Relaxed crystal structures

ErNi3Si (I4mm), relaxed in r2SCAN:
{"group": "I4mm", "cell": {"a": 3.749, "c": 9.99}, "sites": [["Er", "2a", 0, 0, 0], ["Ni", "2a", 0, 0, 0.4103], ["Ni", "4b", 0, 0.5, 0.2594], ["Si", "2a", 0, 0, 0.6333]]}

Th3GeSi (Cmmm), relaxed in r2SCAN:
{"group": "Cmmm", "cell": {"a": 11.165, "b": 11.25, "c": 4.164}, "sites": [["Th", "4e", 0.25, 0.25, 0], ["Th", "4h", 0.1822, 0, 0.5], ["Th", "4j", 0, 0.3231, 0.5], ["Ge", "4i", 0, 0.1184, 0], ["Si", "4g", 0.3863, 0, 0]]}

Ce3OsSi (Fmmm), relaxed in r2SCAN:
{"group": "Fmmm", "cell": {"a": 6.414, "b": 8.954, "c": 15.94}, "sites": [["Ce", "8i", 0, 0, 0.195], ["Ce", "16m", 0, 0.2047, 0.4113], ["Os", "8f", 0.25, 0.25, 0.25], ["Si", "8g", 0.1853, 0, 0]]}

LaSiAs3 (Pna21), relaxed in r2SCAN:
{"group": "Pna2_1", "cell": {"a": 6.126, "b": 26.546, "c": 5.998}, "sites": [["La", "4a", 0.0185, 0.091, 0.0006], ["La", "4a", 0.0192, 0.4026, 0.5], ["Si", "4a", 0.0642, 0.7942, 0.0808], ["Si", "4a", 0.1101, 0.2916, 0.0789], ["As", "4a", 0.0128, 0.3736, 0.998], ["As", "4a", 0.0234, 0.7888, 0.4718], ["As", "4a", 0.0227, 0.1233, 0.4979], ["As", "4a", 0.0714, 0.2851, 0.4704], ["As", "4a", 0.1993, 0.5021, 0.2139], ["As", "4a", 0.2011, 0.5021, 0.7936]]}

La3SnSi (Cmmm), relaxed in r2SCAN:
{"group": "Cmmm", "cell": {"a": 11.372, "b": 12.162, "c": 4.515}, "sites": [["La", "4e", 0.25, 0.25, 0], ["La", "4h", 0.1862, 0, 0.5], ["La", "4j", 0, 0.3395, 0.5], ["Sn", "4i", 0, 0.1246, 0], ["Si", "4g", 0.3923, 0, 0]]}

Pr3OsSi (Fmmm), relaxed in r2SCAN:
{"group": "Fmmm", "cell": {"a": 6.561, "b": 9.911, "c": 16.029}, "sites": [["Pr", "8i", 0, 0, 0.1911], ["Pr", "16m", 0, 0.1846, 0.3958], ["Os", "8f", 0.25, 0.25, 0.25], ["Si", "8g", 0.1803, 0, 0]]}
